Relaxed crystal structures

Sc17Mo3TcO36 (P1), relaxed in r2SCAN:
{"group": "P1", "cell": {"a": 9.194, "b": 9.228, "c": 8.685, "alpha": 90.11, "beta": 89.52, "gamma": 119.23}, "sites": [["Tc", "1a", 0.0203, 0.2389, 0.6338], ["Sc", "1a", 0.7431, 0.7785, 0.6434], ["Sc", "1a", 0.2161, 0.9627, 0.6365], ["Sc", "1a", 0.965, 0.7493, 0.3623], ["Sc", "1a", 0.2574, 0.2188, 0.3574], ["Sc", "1a", 0.7812, 0.0311, 0.3549], ["Sc", "1a", 0.7011, 0.5805, 0.9727], ["Sc", "1a", 0.4157, 0.1177, 0.9735], ["Sc", "1a", 0.8821, 0.2939, 0.9708], ["Sc", "1a", 0.619, 0.0735, 0.6891], ["Sc", "1a", 0.9196, 0.5484, 0.6907], ["Sc", "1a", 0.4484, 0.371, 0.6964], ["Sc", "1a", 0.3645, 0.9149, 0.3084], ["Sc", "1a", 0.0804, 0.4506, 0.3124], ["Sc", "1a", 0.5498, 0.6354, 0.3078], ["Sc", "1a", 0.3072, 0.4234, 0.0299], ["Sc", "1a", 0.5855, 0.8848, 0.022], ["Sc", "1a", 0.1184, 0.6937, 0.0277], ["Mo", "1a", 0.0014, -0.0019, -0.0025], ["Mo", "1a", 0.6674, 0.3329, 0.3331], ["Mo", "1a", 0.3358, 0.6661, 0.673], ["O", "1a", 0.0174, 0.1828, 0.864], ["O", "1a", 0.8167, 0.8371, 0.8817], ["O", "1a", 0.1601, 0.9812, 0.8744], ["O", "1a", 0.9798, 0.8187, 0.1181], ["O", "1a", 0.1818, 0.1628, 0.1161], ["O", "1a", 0.8411, 0.033, 0.1141], ["O", "1a", 0.6939, 0.5198, 0.2152], ["O", "1a", 0.4769, 0.174, 0.2176], ["O", "1a", 0.8241, 0.3062, 0.2099], ["O", "1a", 0.649, 0.151, 0.4523], ["O", "1a", 0.8571, 0.4924, 0.4503], ["O", "1a", 0.5077, 0.3562, 0.4569], ["O", "1a", 0.3678, 0.8673, 0.5485], ["O", "1a", 0.1446, 0.4876, 0.559], ["O", "1a", 0.4958, 0.639, 0.5476], ["O", "1a", 0.3212, 0.4857, 0.7979], ["O", "1a", 0.534, 0.8339, 0.784], ["O", "1a", 0.1734, 0.6978, 0.7837], ["O", "1a", 0.0204, 0.2161, 0.3982], ["O", "1a", 0.7818, 0.808, 0.393], ["O", "1a", 0.1876, 0.9755, 0.3926], ["O", "1a", 0.974, 0.7801, 0.6042], ["O", "1a", 0.2116, 0.1963, 0.6011], ["O", "1a", 0.8118, 0.0217, 0.6062], ["O", "1a", 0.6917, 0.5476, 0.7281], ["O", "1a", 0.4446, 0.1432, 0.7279], ["O", "1a", 0.8526, 0.3011, 0.7178], ["O", "1a", 0.6397, 0.1181, 0.9367], ["O", "1a", 0.8866, 0.523, 0.9359], ["O", "1a", 0.48, 0.3588, 0.9445], ["O", "1a", 0.3556, 0.8827, 0.0588], ["O", "1a", 0.1137, 0.4693, 0.0639], ["O", "1a", 0.5295, 0.6448, 0.0641], ["O", "1a", 0.3088, 0.4505, 0.2765], ["O", "1a", 0.5517, 0.862, 0.2705], ["O", "1a", 0.1424, 0.6903, 0.2745]]}

Sc17Mo3TcO35F (P1), relaxed in r2SCAN:
{"group": "P1", "cell": {"a": 9.247, "b": 9.24, "c": 8.697, "alpha": 90.01, "beta": 89.71, "gamma": 119.6}, "sites": [["Tc", "1a", 0.0404, 0.2482, 0.649], ["Sc", "1a", 0.7495, 0.7676, 0.6389], ["Sc", "1a", 0.2151, 0.9609, 0.638], ["Sc", "1a", 0.9653, 0.751, 0.3542], ["Sc", "1a", 0.2502, 0.2164, 0.356], ["Sc", "1a", 0.7826, 0.0438, 0.3399], ["Sc", "1a", 0.7083, 0.5882, 0.9738], ["Sc", "1a", 0.4112, 0.1196, 0.9786], ["Sc", "1a", 0.8815, 0.2919, 0.9747], ["Sc", "1a", 0.6142, 0.0789, 0.6938], ["Sc", "1a", 0.9228, 0.5436, 0.6892], ["Sc", "1a", 0.4501, 0.3699, 0.6991], ["Sc", "1a", 0.3624, 0.9141, 0.3054], ["Sc", "1a", 0.0776, 0.4494, 0.3091], ["Sc", "1a", 0.5509, 0.6399, 0.304], ["Sc", "1a", 0.3009, 0.4173, 0.0316], ["Sc", "1a", 0.5805, 0.884, 0.0212], ["Sc", "1a", 0.1139, 0.6954, 0.026], ["Mo", "1a", 0, 0.9957, -0.0059], ["Mo", "1a", 0.6639, 0.3327, 0.3363], ["Mo", "1a", 0.336, 0.6689, 0.6677], ["O", "1a", 0.0342, 0.1993, 0.8739], ["O", "1a", 0.8075, 0.8336, 0.8712], ["O", "1a", 0.1603, 0.9752, 0.878], ["O", "1a", 0.9628, 0.7967, 0.1115], ["O", "1a", 0.1914, 0.1646, 0.119], ["O", "1a", 0.8371, 0.031, 0.1077], ["O", "1a", 0.6882, 0.5132, 0.2134], ["O", "1a", 0.4813, 0.1716, 0.2165], ["O", "1a", 0.8255, 0.2972, 0.2164], ["O", "1a", 0.648, 0.1517, 0.4552], ["O", "1a", 0.8562, 0.4934, 0.4475], ["O", "1a", 0.5075, 0.3536, 0.4583], ["O", "1a", 0.3682, 0.8661, 0.5489], ["O", "1a", 0.1552, 0.5178, 0.5479], ["O", "1a", 0.4963, 0.6419, 0.5476], ["O", "1a", 0.3203, 0.4946, 0.793], ["O", "1a", 0.5175, 0.8352, 0.7874], ["O", "1a", 0.1732, 0.6949, 0.785], ["O", "1a", 0.0203, 0.2154, 0.4075], ["O", "1a", 0.7849, 0.8128, 0.3902], ["O", "1a", 0.1888, 0.9748, 0.3937], ["O", "1a", 0.9749, 0.7777, 0.603], ["O", "1a", 0.2181, 0.1944, 0.6055], ["F", "1a", 0.7746, -0.0008, 0.5968], ["O", "1a", 0.6934, 0.5425, 0.7229], ["O", "1a", 0.4427, 0.1424, 0.7298], ["O", "1a", 0.8563, 0.2954, 0.716], ["O", "1a", 0.6375, 0.1205, 0.9372], ["O", "1a", 0.8835, 0.5167, 0.9318], ["O", "1a", 0.478, 0.3621, 0.9401], ["O", "1a", 0.3535, 0.883, 0.0602], ["O", "1a", 0.1134, 0.4711, 0.0659], ["O", "1a", 0.5289, 0.6451, 0.0637], ["O", "1a", 0.3089, 0.4512, 0.2775], ["O", "1a", 0.551, 0.8641, 0.2698], ["O", "1a", 0.1413, 0.6907, 0.2732]]}

Sc17RuMo2SbO36 (P1), relaxed in r2SCAN:
{"group": "P1", "cell": {"a": 9.254, "b": 9.236, "c": 8.694, "alpha": 89.86, "beta": 90.1, "gamma": 120.31}, "sites": [["Ru", "1a", 0.0453, 0.2594, 0.651], ["Sc", "1a", 0.747, 0.7844, 0.6418], ["Sc", "1a", 0.2153, 0.9582, 0.6403], ["Sc", "1a", 0.9642, 0.7502, 0.3631], ["Sc", "1a", 0.2491, 0.2156, 0.3636], ["Sc", "1a", 0.7873, 0.041, 0.3591], ["Sc", "1a", 0.6974, 0.5794, 0.971], ["Sc", "1a", 0.4192, 0.1165, 0.9694], ["Sc", "1a", 0.883, 0.2963, 0.9733], ["Sc", "1a", 0.6342, 0.0832, 0.6916], ["Sc", "1a", 0.9182, 0.5493, 0.6936], ["Sc", "1a", 0.4484, 0.3664, 0.6902], ["Sc", "1a", 0.3664, 0.9156, 0.3053], ["Sc", "1a", 0.083, 0.4496, 0.3067], ["Sc", "1a", 0.5502, 0.637, 0.3065], ["Sc", "1a", 0.299, 0.415, 0.0282], ["Sc", "1a", 0.584, 0.8833, 0.0245], ["Sc", "1a", 0.1168, 0.6963, 0.0254], ["Mo", "1a", 0.9999, 0.996, 1.0009], ["Mo", "1a", 0.6657, 0.3325, 0.3331], ["Sb", "1a", 0.3322, 0.6646, 0.6654], ["O", "1a", 0.0192, 0.1831, 0.8703], ["O", "1a", 0.8163, 0.8376, 0.8815], ["O", "1a", 0.1613, 0.9813, 0.8802], ["O", "1a", 0.9762, 0.8172, 0.1206], ["O", "1a", 0.1803, 0.163, 0.1217], ["O", "1a", 0.8423, 0.0316, 0.117], ["O", "1a", 0.6911, 0.5185, 0.2136], ["O", "1a", 0.4841, 0.173, 0.2092], ["O", "1a", 0.8299, 0.306, 0.2172], ["O", "1a", 0.6441, 0.1465, 0.4531], ["O", "1a", 0.8451, 0.4937, 0.4545], ["O", "1a", 0.5024, 0.3467, 0.4539], ["O", "1a", 0.3588, 0.8537, 0.5417], ["O", "1a", 0.1225, 0.4912, 0.5541], ["O", "1a", 0.4935, 0.6278, 0.5471], ["O", "1a", 0.2806, 0.4529, 0.7746], ["O", "1a", 0.5337, 0.8281, 0.7801], ["O", "1a", 0.1713, 0.7018, 0.7847], ["O", "1a", 0.0302, 0.2223, 0.4072], ["O", "1a", 0.7836, 0.8128, 0.3949], ["O", "1a", 0.1925, 0.9745, 0.3919], ["O", "1a", 0.9726, 0.7826, 0.6046], ["O", "1a", 0.2116, 0.1845, 0.6055], ["O", "1a", 0.8281, 0.0393, 0.6097], ["O", "1a", 0.6909, 0.55, 0.7284], ["O", "1a", 0.4507, 0.1403, 0.7257], ["O", "1a", 0.8595, 0.307, 0.7287], ["O", "1a", 0.6413, 0.116, 0.9374], ["O", "1a", 0.8817, 0.523, 0.9403], ["O", "1a", 0.4704, 0.3566, 0.9365], ["O", "1a", 0.3573, 0.8817, 0.0591], ["O", "1a", 0.1168, 0.4729, 0.0599], ["O", "1a", 0.524, 0.6407, 0.0583], ["O", "1a", 0.3085, 0.4504, 0.273], ["O", "1a", 0.553, 0.8616, 0.2699], ["O", "1a", 0.1373, 0.6885, 0.2727]]}

Sc17RuTaMo2O36 (P1), relaxed in r2SCAN:
{"group": "P1", "cell": {"a": 9.208, "b": 9.25, "c": 8.675, "alpha": 90.03, "beta": 89.93, "gamma": 119.95}, "sites": [["Ta", "1a", 0.0456, 0.2613, 0.6436], ["Sc", "1a", 0.7388, 0.7832, 0.6457], ["Sc", "1a", 0.2192, 0.9523, 0.6431], ["Sc", "1a", 0.9636, 0.7496, 0.3663], ["Sc", "1a", 0.2554, 0.2135, 0.3559], ["Sc", "1a", 0.7855, 0.0348, 0.3566], ["Sc", "1a", 0.6978, 0.5794, 0.9736], ["Sc", "1a", 0.4192, 0.1187, 0.9719], ["Sc", "1a", 0.8819, 0.2942, 0.9733], ["Sc", "1a", 0.6207, 0.0712, 0.687], ["Sc", "1a", 0.9195, 0.5539, 0.695], ["Sc", "1a", 0.4488, 0.3716, 0.6921], ["Sc", "1a", 0.3665, 0.9146, 0.3093], ["Sc", "1a", 0.0857, 0.4515, 0.3055], ["Sc", "1a", 0.5475, 0.6364, 0.3081], ["Sc", "1a", 0.3003, 0.4176, 0.0236], ["Sc", "1a", 0.5835, 0.8826, 0.0191], ["Sc", "1a", 0.1198, 0.6963, 0.0233], ["Mo", "1a", 0.9999, 0.9933, 0.002], ["Mo", "1a", 0.6678, 0.3342, 0.3342], ["Ru", "1a", 0.3344, 0.6654, 0.6651], ["O", "1a", 0.0168, 0.1777, 0.8686], ["O", "1a", 0.8169, 0.8362, 0.8841], ["O", "1a", 0.1614, 0.9805, 0.8802], ["O", "1a", 0.9774, 0.8172, 0.1231], ["O", "1a", 0.1823, 0.1627, 0.1191], ["O", "1a", 0.8423, 0.0332, 0.1163], ["O", "1a", 0.69, 0.5196, 0.2161], ["O", "1a", 0.4788, 0.1729, 0.2147], ["O", "1a", 0.8288, 0.311, 0.2127], ["O", "1a", 0.6535, 0.1528, 0.4517], ["O", "1a", 0.8462, 0.4947, 0.4563], ["O", "1a", 0.5009, 0.3452, 0.4564], ["O", "1a", 0.3813, 0.8746, 0.5506], ["O", "1a", 0.1288, 0.4872, 0.5496], ["O", "1a", 0.4923, 0.6241, 0.5506], ["O", "1a", 0.2721, 0.4452, 0.7751], ["O", "1a", 0.5426, 0.8323, 0.7773], ["O", "1a", 0.1719, 0.7053, 0.7788], ["O", "1a", 0.0278, 0.2199, 0.4037], ["O", "1a", 0.7812, 0.8111, 0.3963], ["O", "1a", 0.1912, 0.9732, 0.3959], ["O", "1a", 0.9719, 0.7836, 0.6061], ["O", "1a", 0.2059, 0.1849, 0.6074], ["O", "1a", 0.8285, 0.039, 0.6091], ["O", "1a", 0.6905, 0.551, 0.7305], ["O", "1a", 0.4494, 0.1446, 0.7281], ["O", "1a", 0.8684, 0.3104, 0.7264], ["O", "1a", 0.6412, 0.1166, 0.9349], ["O", "1a", 0.8835, 0.5237, 0.9398], ["O", "1a", 0.4734, 0.3589, 0.9387], ["O", "1a", 0.358, 0.8835, 0.0582], ["O", "1a", 0.1165, 0.4734, 0.0591], ["O", "1a", 0.5228, 0.6413, 0.0581], ["O", "1a", 0.3086, 0.4476, 0.2723], ["O", "1a", 0.5525, 0.8608, 0.2699], ["O", "1a", 0.1403, 0.6896, 0.2747]]}

Sc17TaMo2TcO36 (P1), relaxed in r2SCAN:
{"group": "P1", "cell": {"a": 9.239, "b": 9.247, "c": 8.683, "alpha": 89.91, "beta": 90.01, "gamma": 120.16}, "sites": [["Ta", "1a", 0.0445, 0.2605, 0.6436], ["Sc", "1a", 0.7404, 0.7826, 0.6433], ["Sc", "1a", 0.2178, 0.9509, 0.6433], ["Sc", "1a", 0.9629, 0.7493, 0.365], ["Sc", "1a", 0.2532, 0.2133, 0.3568], ["Sc", "1a", 0.7854, 0.0373, 0.3543], ["Sc", "1a", 0.6981, 0.5793, 0.9744], ["Sc", "1a", 0.4202, 0.1188, 0.9709], ["Sc", "1a", 0.882, 0.2928, 0.9756], ["Sc", "1a", 0.6233, 0.0736, 0.6887], ["Sc", "1a", 0.9192, 0.5543, 0.6968], ["Sc", "1a", 0.4498, 0.3731, 0.6915], ["Sc", "1a", 0.3655, 0.9148, 0.3076], ["Sc", "1a", 0.0863, 0.4514, 0.3048], ["Sc", "1a", 0.5491, 0.6374, 0.3093], ["Sc", "1a", 0.3008, 0.4173, 0.0246], ["Sc", "1a", 0.5828, 0.8827, 0.021], ["Sc", "1a", 0.1183, 0.6954, 0.0223], ["Mo", "1a", 0.9999, 0.9934, 0.0009], ["Mo", "1a", 0.6671, 0.3336, 0.3355], ["Tc", "1a", 0.3354, 0.6667, 0.6656], ["O", "1a", 0.0174, 0.179, 0.8682], ["O", "1a", 0.8178, 0.8366, 0.8828], ["O", "1a", 0.1621, 0.9842, 0.8799], ["O", "1a", 0.9768, 0.8166, 0.1217], ["O", "1a", 0.1804, 0.1627, 0.1205], ["O", "1a", 0.8414, 0.0337, 0.1144], ["O", "1a", 0.6911, 0.5199, 0.2174], ["O", "1a", 0.481, 0.1729, 0.2129], ["O", "1a", 0.8295, 0.3089, 0.2154], ["O", "1a", 0.6519, 0.1511, 0.453], ["O", "1a", 0.845, 0.4942, 0.4574], ["O", "1a", 0.4999, 0.3418, 0.4563], ["O", "1a", 0.3745, 0.8684, 0.5471], ["O", "1a", 0.1288, 0.4873, 0.5499], ["O", "1a", 0.4977, 0.6236, 0.5492], ["O", "1a", 0.2766, 0.4486, 0.7767], ["O", "1a", 0.5409, 0.8315, 0.7784], ["O", "1a", 0.1679, 0.7077, 0.7805], ["O", "1a", 0.0279, 0.2197, 0.4039], ["O", "1a", 0.7839, 0.8147, 0.3937], ["O", "1a", 0.1912, 0.9735, 0.3954], ["O", "1a", 0.9708, 0.7837, 0.6047], ["O", "1a", 0.2056, 0.1861, 0.6083], ["O", "1a", 0.8286, 0.0397, 0.6094], ["O", "1a", 0.6915, 0.5508, 0.7319], ["O", "1a", 0.4496, 0.143, 0.7269], ["O", "1a", 0.8684, 0.3102, 0.7271], ["O", "1a", 0.6411, 0.1167, 0.9347], ["O", "1a", 0.8815, 0.521, 0.9419], ["O", "1a", 0.473, 0.3584, 0.9386], ["O", "1a", 0.3574, 0.883, 0.0581], ["O", "1a", 0.1171, 0.473, 0.0591], ["O", "1a", 0.5241, 0.6416, 0.0582], ["O", "1a", 0.3092, 0.4485, 0.2727], ["O", "1a", 0.5518, 0.8613, 0.2697], ["O", "1a", 0.1387, 0.689, 0.2743]]}
